Relaxed structures: amorphous Hf42Al29Zr20La9 oxide

A learned potential made each cell by melting and quenching, and DFT then relaxed it at 0 K.

A cell of the glass, with its volume free (Al11Hf15La3O65Zr7), relaxed in r2SCAN+rVV10:
101
Lattice="10.7058 0 0 0 10.7058 0 0 0 10.7058" pbc="T T T"
Hf 2.789 9.298 0.015
O 10.641 6.567 0.143
O 6.903 7.118 0.098
Al 9.363 1.636 0.27
O 0.994 10.178 0.269
Al 1.487 2.959 0.447
Al 5.67 0.195 0.547
O 5.548 1.973 0.712
O 8.619 4.657 0.882
O 0.137 2.104 1.012
Hf 7.145 3.24 0.966
O 1.358 4.605 1.1
Zr 5.027 6.537 1.095
O 9.641 9.133 1.132
O 3.964 10.69 1.055
O 3.016 2.704 1.309
Hf 7.862 8.29 1.491
O 5.921 4.787 1.588
O 6.449 9.782 1.651
O 8.458 1.881 1.761
Zr 10.283 5.554 1.821
O 2.152 8.549 1.869
Hf 0.484 9.788 2.292
O 3.494 6.237 2.488
O 8.83 6.775 2.508
Zr 3.618 1.163 2.712
O 6.218 7.284 2.708
Hf 2.549 4.377 2.899
Zr 7.383 5.374 3.144
O 9.979 0.353 3.339
Zr 9.899 2.43 3.292
O 6.945 3.272 3.251
O 1.03 5.918 3.322
O 1.976 0.223 3.389
O 9.35 4.456 3.402
O 1.062 3.093 3.455
O 8.074 9.014 3.463
O 5.359 0.648 3.607
O 3.904 2.953 3.565
Hf 2.347 7.58 3.611
Hf 6.126 9.345 3.816
O 0.505 8.563 3.873
O 3.904 8.835 4.211
Hf 6.666 1.922 4.734
O 3.222 4.864 4.795
O 8.754 2.283 5.039
O 7.552 5.821 5.032
Hf 9.119 10.016 4.961
O 7.219 10.683 5.048
Al 1.828 0.154 5.18
Al 3.619 3.087 5.336
La 10.211 6.2 5.265
O 3.058 1.382 5.546
O 5.85 8.114 5.557
O 1.945 7.031 5.688
O 0.176 0.21 5.782
O 5.335 2.967 5.83
O 9.164 8.239 5.79
Al 4.176 8.911 6.014
Al 6.651 6.695 6.23
O 10.533 4.04 6.361
O 2.47 9.665 6.351
Hf 3.347 5.726 6.583
Al 9.008 3.075 6.668
O 2.935 3.66 6.919
O 5.419 5.517 6.924
O 4.98 10.256 6.884
O 7.275 2.035 7.077
O 3.814 7.676 7.321
O 8.823 10.23 7.32
O 8.031 4.39 7.454
Al 0.041 0.438 7.552
Hf 3.594 0.813 7.61
O 10.453 7.116 7.589
Zr 1.582 8.064 7.618
Al 9.058 8.367 7.602
Hf 6.147 3.697 7.662
O 7.496 7.313 7.651
O 1.578 1.371 7.829
O 9.834 1.978 7.817
Hf 1.069 3.403 7.832
O 1.962 5.687 8.007
O 0.424 9.602 8.386
O 4.696 2.286 8.542
Hf 7.913 0.851 8.591
La 5.68 8.541 8.767
O 3.463 10.189 9.066
O 0.111 4.408 9.327
La 8.742 5.845 9.381
O 8.984 8.376 9.409
O 2.31 3.253 9.63
O 1.975 7.729 9.619
O 6.099 4.151 9.671
O 6.443 10.623 9.661
O 9.431 0.304 9.886
O 8.088 2.398 9.975
Hf 1.632 5.727 10.004
Al 10.243 9.444 10.088
Zr 4.297 3.343 10.3
O 3.693 5.334 10.54
O 4.47 8.134 10.692

A cell of the glass, with its volume free (Al10Hf15La4O65Zr7), relaxed in r2SCAN+rVV10:
101
Lattice="10.7259 0 0 0 10.7259 0 0 0 10.7259" pbc="T T T"
O 4.771 4.356 0.16
O 2.912 2.384 0.297
Al 4.332 1.358 0.354
O 8.045 2.747 0.618
Zr 9.466 4.211 0.616
O 2.269 6.18 0.655
O 8.654 8.604 0.926
O 7.667 5.414 0.98
O 8.841 0.526 1.122
O 10.256 6.082 1.1
Hf 2.932 4.313 1.165
O 4.069 8.24 1.188
O 1.301 8.357 1.285
O 10.587 2.74 1.524
O 4.902 1.146 2.011
Hf 8.461 6.937 2.002
La 6.306 3.567 2.059
O 6.491 7.6 2.112
La 0.006 10.112 2.081
Al 8.997 2.031 2.184
La 6.787 10.089 2.199
O 4.242 5.4 2.477
Zr 1.082 6.701 2.462
O 1.419 4.682 2.655
O 2.053 0.78 2.868
O 8.698 3.889 2.924
Zr 4.596 7.558 2.991
O 7.518 1.537 3.137
O 3.315 3.115 3.056
O 10.159 7.79 3.055
Al 3.682 1.35 3.341
Zr 1.059 2.682 3.374
O 10.122 1.359 3.499
O 2.525 7.575 3.665
O 4.982 9.37 3.776
O 8.129 6.425 3.948
O 8.768 9.802 3.915
Al 4.227 4.655 4.172
O 5.718 3.645 4.316
O 5.006 6.261 4.646
Hf 8.627 0.881 4.815
O 10.701 3.659 4.859
Hf 8.827 4.674 4.864
Zr 9.084 8.014 4.94
O 4.451 1.358 5.019
O 10.475 6.193 5.091
Al 2.156 8.363 5.145
O 1.855 1.82 5.223
O 7.049 8.465 5.369
O 6.772 0.576 5.535
Al 6.18 2.332 5.47
O 2.983 4.372 5.524
O 0.497 8.994 5.484
O 8.062 2.803 5.621
Al 6.203 6.947 5.725
O 3.005 9.764 5.759
Hf 5.287 9.91 5.813
Zr 0.991 4.962 6.188
Hf 1.315 0.195 6.268
O 10.048 0.958 6.311
O 7.338 5.753 6.327
O 2.141 7.146 6.409
Hf 3.33 2.541 6.523
O 4.98 7.933 6.624
O 9.497 4.596 6.899
O 5.371 2.885 6.958
O 9.237 7.692 6.965
Hf 9.626 2.643 7.405
O 0.993 3.31 7.437
Hf 0.394 7.942 7.512
O 2.391 1.107 7.695
O 5.287 10.513 7.681
Hf 3.647 7.203 7.875
O 0.658 9.876 7.949
O 0.785 5.926 7.985
Zr 8.339 5.968 8.144
O 8.021 2.205 8.467
O 3.398 3.313 8.45
O 4.479 5.643 8.529
Hf 5.376 3.661 8.882
O 6.903 4.905 9.024
O 10.578 1.724 9.105
O 1.988 7.766 9.131
O 7.446 7.531 9.234
Hf 1.757 2.526 9.294
O 4.447 8.357 9.329
Al 5.184 9.976 9.291
O 9.003 10.254 9.344
Al 10.7 10.703 9.324
O 10.122 7.7 9.392
O 9.612 4.962 9.512
Al 8.65 8.616 9.895
Hf 0.709 6.16 9.989
Hf 7.764 1.099 10.083
O 5.72 1.986 10.119
O 1.23 4.178 10.343
O 3.84 10.633 10.27
O 6.544 10.189 10.411
La 5.708 6.603 10.566
O 1.117 10.45 10.598
Hf 2.657 8.975 10.662

A cell of the glass, with its volume free (Al11Hf15La3O65Zr7), relaxed in r2SCAN+rVV10:
101
Lattice="10.7594 0 0 0 10.7594 0 0 0 10.7594" pbc="T T T"
O 9.189 3.261 0.389
O 0.049 6.944 0.382
O 3.343 10.721 0.43
La 9.02 0.895 0.612
O 6.624 1.952 0.701
O 1.561 1.958 0.774
O 7.073 10.025 0.767
Hf 5.336 0.202 0.936
O 5.968 7.117 0.934
Al 5.159 3.013 1.306
Al 1.938 0.327 1.412
O 8.908 8.498 1.371
O 0.335 10.358 1.527
O 6.079 4.482 1.711
Zr 8.103 4.52 1.653
O 2.241 5.918 1.696
Hf 1.698 3.786 1.755
O 3.671 3.882 1.834
Hf 4.449 5.847 1.947
Al 0.555 6.431 1.972
Zr 6.92 8.428 2.109
O 5.11 9.457 2.264
O 4.804 1.593 2.377
O 10.713 4.837 2.459
O 8.197 6.254 2.614
O 8.75 0.211 2.914
Hf 9.946 9.362 2.907
O 2.631 0.022 3.038
O 8.562 3.311 3.206
O 0.361 7.587 3.232
O 1.121 2.717 3.397
O 5.812 6.945 3.445
O 3.39 7.699 3.358
Al 3.836 9.487 3.522
O 8.116 8.543 3.928
Al 4.508 1.376 4.1
O 4.385 5.063 4.096
Hf 10.214 3.819 4.227
O 0.472 9.829 4.406
Hf 7.592 6.674 4.465
O 5.136 10.523 4.51
Zr 1.239 0.933 4.581
Al 4.278 6.762 4.645
La 7.679 0.932 4.837
O 5.719 2.459 4.794
Hf 1.573 7.96 4.831
O 10.11 1.803 4.982
O 3.091 1.601 5.111
O 8.928 5.26 5.065
Al 5.068 3.988 5.301
O 3.103 9.241 5.257
O 0.531 5.272 5.455
O 2.76 6.504 5.624
O 5.394 7.461 5.883
O 6.436 4.894 6.098
O 0.194 7.96 6.294
Hf 4.894 9.522 6.381
O 8.296 2.481 6.539
O 1.102 2.958 6.493
O 7.963 7.114 6.533
O 3.901 3.738 6.624
O 1.015 0.442 6.691
O 6.725 10.276 6.742
Hf 2.072 4.883 6.808
Zr 9.872 6.151 6.774
Al 6.385 6.512 6.992
Hf 10.139 1.77 7.107
Zr 2.727 1.819 7.205
Al 7.42 3.8 7.229
O 9.27 10.665 7.21
O 3.937 0.208 7.363
Hf 10.715 9.3 7.85
O 8.778 4.689 7.932
O 0.556 5.337 8.126
O 3.245 5.871 8.158
O 4.824 8.685 8.217
O 6.181 3.215 8.334
O 5.907 5.897 8.512
O 9.968 7.484 8.505
O 2.624 3.385 8.644
Hf 7.551 10.187 8.574
O 1.7 9.006 8.718
Hf 4.458 4.36 8.917
O 10.608 2.465 8.982
O 2.15 0.993 9.051
O 7.855 1.259 9.232
Zr 3.402 10.048 9.232
O 7.219 8.264 9.406
O 9.444 9.722 9.549
O 5.52 0.255 9.574
Al 6.239 1.975 9.642
Zr 9.934 4.424 9.681
Al 1.51 2.512 9.797
Hf 5.354 7.389 9.791
La 1.994 6.751 9.863
O 4.706 2.859 10.317
Hf 9.046 7.703 10.291
O 3.695 8.309 10.426
O 1.075 4.211 10.576
O 4.256 5.643 10.551
O 8.554 5.702 10.572

A cell of the glass, with its volume free (Al9Hf15La3O64Zr8), relaxed in r2SCAN+rVV10:
99
Lattice="10.7995 0 0 0 10.7995 0 0 0 10.7995" pbc="T T T"
O 10.195 7.612 0.039
Hf 1.549 6.462 0.074
O 0.344 10.088 0.063
O 3.458 6.075 0.168
Zr 6.75 9.631 0.156
Al 2.723 2.467 0.29
O 8.68 9.718 0.328
O 1.016 1.987 0.746
O 6.396 3.786 0.738
O 7.901 6.051 0.73
O 6.176 7.902 0.816
Al 8.029 4.282 1.125
O 1.535 8.075 1.243
Al 2.98 9.003 1.241
O 2.89 10.782 1.155
O 0.598 5.049 1.279
O 5.628 0.067 1.397
O 9.536 3.328 1.595
Zr 10.242 9.013 1.718
Hf 5.48 2.323 1.765
Al 7.323 7.178 1.94
O 3.307 2.694 1.983
O 9.996 0.396 2.27
Al 9.139 1.866 2.514
O 7.389 1.944 2.553
O 8.332 8.401 2.684
O 3.765 8.74 2.762
La 1.401 0.909 2.918
O 8.217 4.994 2.993
O 3.183 5.888 2.956
O 10.523 7.012 2.981
Hf 10.343 5.043 3.064
O 5.332 4.036 3.164
O 6.242 6.934 3.319
O 0.661 9.479 3.383
Zr 3.231 4.035 3.509
O 1.062 3.434 3.629
Zr 4.854 10.293 3.582
O 5.108 1.558 3.784
O 6.888 10.381 3.989
O 9.355 2.385 4.206
Hf 3.845 7.231 4.219
Hf 6.589 5.123 4.332
Hf 7.269 8.446 4.565
Zr 7.243 1.572 4.671
Hf 0.324 8.064 4.668
O 3.172 0.214 4.841
O 5.153 8.737 4.851
O 10.588 5.221 5.095
O 2.102 7.083 5.15
O 3.409 3.232 5.291
O 4.798 5.819 5.415
O 9.241 8.248 5.435
Al 4.113 1.638 5.527
Hf 0.037 3.183 5.488
O 6.999 3.546 5.593
O 7.325 6.547 5.644
O 8.327 0.65 6.095
O 5.718 1.091 6.147
O 0.474 1.265 6.186
O 1.094 9.088 6.245
O 7.012 9.033 6.634
O 9.397 3.122 6.883
Zr 1.925 10.67 6.921
O 3.325 1.548 7.17
O 1.074 3.734 7.189
Al 4.748 5.769 7.201
Hf 8.267 7.525 7.179
La 1.092 6.162 7.291
Zr 6.807 0.052 7.508
Hf 7.581 3.763 7.55
Hf 9.651 1.2 7.623
O 3.234 5.05 7.686
O 8.496 5.584 7.889
Hf 2.67 3.213 8.092
O 5.863 4.713 8.088
O 10.116 7.651 8.092
O 4.735 7.204 8.243
O 7.582 1.923 8.276
O 3.295 9.867 8.283
O 8.641 10.37 8.438
O 0.393 10.644 8.424
Al 3.496 8.227 8.924
O 1.943 7.45 9.076
O 7.856 7.867 9.232
O 5.851 10.521 9.331
O 10.383 2.022 9.406
Hf 9.926 9.206 9.438
O 2.36 1.289 9.547
O 0.213 5.4 9.511
Zr 9.101 6.221 9.767
O 2.122 3.757 10.015
Hf 3.961 0.128 10.066
Al 0.722 0.809 10.087
O 8.799 4.198 10.207
La 5.472 5.843 10.321
O 3.934 8.886 10.544
Hf 10.766 3.631 10.626
O 4.457 2.037 10.693

A cell of the glass, with its volume free (Al11Hf15La3O65Zr7), relaxed in r2SCAN+rVV10:
101
Lattice="10.7925 0 0 0 10.7925 0 0 0 10.7925" pbc="T T T"
Al 2.383 5.477 0.019
O 8.253 1.101 0.422
O 10.289 7.479 0.462
O 5.476 2.084 0.813
O 3.523 4.313 0.76
O 1.084 1.922 0.868
Zr 7.464 2.987 0.851
Hf 9.712 5.538 1.237
O 1.913 6.868 1.218
O 4.625 10.428 1.335
O 6.455 4.612 1.624
O 6.049 7.497 1.569
La 9.184 9.852 1.831
Al 5.895 0.835 2.003
O 9.132 3.726 2.033
Al 6.61 6.134 2.504
O 7.004 10.36 2.489
O 8.386 6.383 2.691
Zr 0.867 1.835 2.811
O 7.165 2.131 2.812
O 0.123 5.868 2.937
Al 1.597 7.101 2.933
O 9.765 1.06 2.997
La 4.362 4 2.954
O 0.044 8.481 3.131
O 2.729 8.5 3.195
O 1.737 0.128 3.337
Zr 3.761 10.198 3.27
Al 8.94 2.601 3.437
O 4.884 1.225 3.456
O 2.21 3.135 3.601
O 2.681 5.688 3.555
O 5.528 5.872 3.845
O 8.358 8.889 4.124
Al 6.858 9.794 4.134
O 10.531 3.172 4.176
Zr 9.44 7.177 4.254
O 5.213 9.198 4.295
Al 6.387 2.027 4.441
Hf 1.112 4.658 4.389
Zr 0.968 9.43 4.715
O 7.993 3.064 4.915
O 1.358 7.321 4.931
La 4.007 7.203 5.021
O 6.743 0.487 5.225
O 5.328 3.151 5.222
O 10.273 5.611 5.46
O 2.759 9.943 5.508
O 7.959 6.422 5.665
O 10.497 10.791 5.826
Hf 8.766 4.443 6.124
O 10.232 8.309 6.075
O 2.16 1.846 6.399
O 1.596 4.85 6.417
O 7.465 9.139 6.562
Al 5.499 3.918 6.744
Al 9.221 9.749 6.673
O 4.24 5.137 6.823
Al 7.075 7.427 6.8
Al 2.853 0.217 6.903
Hf 0.778 6.801 6.87
O 5.367 7.501 6.959
Hf 0.195 1.441 7.183
O 9.98 3.216 7.171
O 2.637 7.324 7.173
Hf 6.395 10.742 7.174
O 7.09 4.427 7.282
O 8.376 0.595 7.425
Hf 2.805 3.578 7.423
O 4.416 10.756 7.635
O 4.678 2.874 7.942
O 1.487 0.068 8.051
O 9.604 5.509 8.314
Hf 4.119 6.65 8.377
O 9.47 9.393 8.389
O 7.611 7.148 8.454
O 1.38 2.754 8.664
O 0.509 7.572 8.785
O 3.102 4.665 9.145
O 6.502 0.155 9.204
O 10.224 1.454 9.171
Zr 10.515 3.802 9.213
Hf 7.495 5.082 9.198
Hf 9.369 7.663 9.426
Hf 8.574 0.129 9.497
O 4.956 8.575 9.543
O 5.673 5.944 9.613
O 6.493 3.452 9.81
O 3.41 1.483 9.937
O 2.813 6.98 9.862
Hf 1.328 0.75 10.067
Hf 4.485 3.203 10.118
Zr 4.498 10.508 10.051
O 8.88 3.937 10.343
O 2.574 9.859 10.375
Hf 6.453 7.688 10.523
O 8.05 9.046 10.488
Hf 1.374 8.223 10.572
O 0.604 4.92 10.703
O 8.168 6.323 10.733
O 0.046 10.052 10.723

A cell of the glass, with its volume free (Al11Hf15La3O65Zr7), relaxed in r2SCAN+rVV10:
101
Lattice="10.607 0 0 0 10.607 0 0 0 10.607" pbc="T T T"
Al 2.961 9.59 0.056
O 4.441 5.867 0.175
Zr 8.964 10.535 0.299
O 7.153 9.629 0.441
La 6.574 7.313 0.51
O 4.617 8.827 0.533
O 1.506 2.887 0.591
Al 8.456 3.059 0.582
O 7.306 4.678 0.69
O 2.046 8.232 0.753
La 10.524 7.042 0.857
O 1.819 5.68 1.123
Hf 5.542 0.051 1.196
Al 1.601 1.204 1.244
O 7.5 1.618 1.22
Zr 5.353 4.182 1.419
O 3.193 0.148 1.551
Hf 3.358 6.968 1.581
O 9.668 9.185 1.601
O 10.461 0.93 1.857
Al 1.888 4.105 1.87
O 5.132 2.042 2.168
O 9.163 3.574 2.176
O 3.565 3.918 2.263
O 8.257 6.627 2.304
O 5.375 6.335 2.434
Al 8.11 4.883 2.758
O 1.885 2.042 2.865
O 3.997 8.548 2.992
Al 10.4 10.091 2.969
Al 6.828 1.943 3.08
O 6.638 3.895 3.106
O 6.257 0.022 3.186
Al 2.988 9.944 3.152
Al 3.645 2.336 3.25
O 0.9 4.321 3.329
Hf 10.401 2.514 3.367
O 0.113 7.103 3.407
O 1.378 9.429 3.433
O 3.059 6.222 3.533
O 8.475 1.689 3.792
O 3.618 0.663 4.172
Hf 8.789 7.395 4.157
O 9.303 9.393 4.231
Hf 4.803 7.18 4.267
O 8.923 5.243 4.392
O 0.192 0.653 4.489
Hf 1.308 5.997 4.487
O 6 2.078 4.804
O 3.54 3.244 4.82
O 6.86 7.301 4.903
Hf 5.434 0.12 5.058
O 10.368 2.876 5.358
Zr 8.888 0.697 5.523
O 2.171 7.653 5.514
O 4.615 8.892 5.518
Zr 0.651 9.121 5.501
Hf 5.315 3.801 5.629
La 1.913 1.932 5.943
O 4.854 5.865 5.866
O 9.894 7.577 5.93
O 7.206 10.208 5.964
Hf 9.094 4.229 6.175
O 7.071 4.577 6.187
O 0.811 5.184 6.307
O 2.147 10.265 6.509
O 8.256 2.218 6.728
Hf 6.648 6.617 6.906
O 10.099 10.352 6.891
O 5.18 0.671 7.182
Zr 3.288 8.427 7.18
O 8.615 5.946 7.406
O 4.761 3.429 7.517
O 7.748 8.266 7.602
O 0.996 8.372 7.636
Al 1.472 5.755 7.853
O 5.268 8.106 7.88
Zr 6.476 9.788 7.858
O 3.06 6.527 8.01
Hf 9.681 7.749 8.045
O 9.644 3.678 8.123
O 1.085 1.733 8.162
Al 8.61 2.09 8.457
Hf 1.024 10.305 8.488
O 2.167 4.301 8.693
O 6.249 5.676 8.722
O 7.496 0.673 8.808
Hf 5.688 2.06 8.817
Zr 4.25 5.031 8.923
O 0.169 6.235 8.923
O 2.95 9.51 8.882
O 7.427 3.142 9.311
Hf 8.362 5.088 9.27
Hf 0.62 3.254 9.432
O 9.893 9.427 9.404
O 8.568 6.994 9.915
O 4.998 0.695 10.003
O 9.565 1.802 10
O 4.838 3.42 10.124
O 1.476 0.17 10.427
O 9.739 4.303 10.523
